Relaxed surfaces of InK3P2 (Ibam)

Miller indices refer to the conventional cell with roughly a = 14.5 Å, b = 7.7 Å, c = 6.8 Å. A slab's termination, or an adsorbate's site, needn't be the most stable one. Unless it was free, the lattice is the bulk crystal's, which may come from another functional.

A (100) slab (4 In, 12 K and 8 P atoms), relaxed in r2SCAN:
24
Lattice="6.801 0 0 0 7.6745 0 0 0 28.1465" pbc="T T F"
K 3.401 2.329 7.833
K 0 5.346 7.833
P 0 2.39 9.027
P 3.401 5.285 9.027
K 1.7 0 10.443
K 5.101 0 10.443
In 1.7 3.837 10.45
In 5.101 3.837 10.45
P 3.401 2.376 11.851
P 0 5.298 11.851
K 0 2.3 13.111
K 3.401 5.374 13.111
K 3.401 1.537 15.035
K 0 6.137 15.035
P 0 1.461 16.295
P 3.401 6.214 16.295
In 1.7 0 17.696
In 5.101 0 17.696
K 1.7 3.837 17.703
K 5.101 3.837 17.703
P 3.401 1.448 19.12
P 0 6.227 19.12
K 0 1.509 20.314
K 3.401 6.166 20.314

A (211) slab (6 In, 18 K and 12 P atoms), relaxed in r2SCAN:
36
Lattice="8.883 0 0 0.7117 10.2297 0 0 0 28.6248" pbc="T T F"
K 7.351 1.506 8.087
K 4.487 8.799 8.868
K 1.234 3.934 8.976
In 1.038 8.801 9.516
P 1.502 0.843 9.81
P 2.31 6.748 9.953
P 7.489 9.358 10.091
P 7.07 3.444 10.644
K 8.233 6.274 11.04
In 8.148 1.168 11.215
K 4.574 1.527 11.34
K 4.7 5.785 11.764
K 2.239 8.974 12.646
K 1.418 3.544 12.905
In 6.912 3.506 13.295
K 7.242 8.631 13.269
P 8.143 1.205 13.799
P 4.499 3.731 14.288
P 8.06 5.675 14.337
P 4.416 8.2 14.826
In 5.647 5.899 15.33
K 5.317 0.774 15.356
K 2.257 5.861 15.72
K 1.437 0.431 15.979
K 7.858 3.62 16.861
K 7.984 7.878 17.285
In 4.411 8.237 17.41
K 4.326 3.131 17.585
P 5.488 5.961 17.981
P 5.07 0.047 18.534
P 1.366 2.657 18.671
P 2.174 8.563 18.814
In 2.638 0.604 19.109
K 2.442 5.471 19.649
K 8.072 0.606 19.757
K 5.208 7.899 20.538

A (110) slab (4 In, 12 K and 8 P atoms), relaxed in r2SCAN:
24
Lattice="6.801 0 0 3.4005 8.2063 0 0 0 29.1277" pbc="T T F"
K 5.344 6.114 8.08
K 6.627 1.058 8.567
P 3.397 0.397 9.217
P 3.404 6.282 10.515
K 3.437 3.045 11.006
K 6.99 5.094 11.189
In 8.468 8.148 11.202
In 5.117 8.167 11.182
P 6.78 1.895 11.723
P 6.797 7.631 13.162
K 3.438 6.519 13.738
K 1.694 1.802 14.553
K 5.107 1.787 14.575
K 6.764 5.276 15.39
P 3.405 4.164 15.966
P 6.822 1.694 17.404
In 1.734 3.646 17.925
In 5.084 3.628 17.945
K 3.211 6.701 17.939
K 3.364 0.543 18.122
P 6.797 5.513 18.613
P 3.405 3.192 19.911
K 6.975 2.53 20.56
K 4.858 5.681 21.048

A (411) slab (8 In, 24 K and 16 P atoms), relaxed in r2SCAN with the first 24 atoms held:
48
Lattice="10.2544 0 0 3.8941 12.5001 0 0 0 29.9471" pbc="T T F"
In 1.128 1.036 12.758
K 6.255 1.036 12.758
P 4.982 10.899 12.911
K 5.661 4.862 13.306
P 10.805 10.396 13.269
K 2.789 8.05 13.394
K 11.36 4.45 13.6
P 3.343 2.104 13.725
K 8.488 7.638 13.688
P 9.166 1.601 14.083
K 7.894 11.464 14.235
In 13.021 11.464 14.235
K 5.638 9.391 15.712
In 10.766 9.391 15.712
P 10.726 6.753 15.864
P 6.295 6.251 16.222
K 1.15 0.717 16.26
K 8.533 3.905 16.347
K 6.849 0.305 16.553
K 3.977 3.492 16.641
P 12.981 10.458 16.679
P 8.55 9.956 17.036
K 3.383 7.318 17.189
In 8.51 7.318 17.189
K 3.151 3.207 8.05
K 10.741 5.647 9.792
P 5.535 2.336 9.913
In 5.864 4.853 10.078
P 1.213 1.998 10.304
K 7.357 12.215 10.51
K 5.486 8.269 10.749
P 3.504 5.661 10.835
K 12.911 11.782 10.833
P 7.802 6.117 10.911
K 8.588 2.987 11.028
In 3.378 3.063 11.299
In 6.26 5.291 18.649
K 11.305 5.368 18.919
P 1.836 2.238 19.036
P 6.134 2.694 19.112
K 10.876 9.073 19.114
K 4.152 0.086 19.198
K 6.174 8.64 19.437
P 8.425 6.357 19.643
In 3.774 3.502 19.87
P 4.103 6.019 20.034
K 9.151 2.708 20.155
K 6.487 5.147 21.897
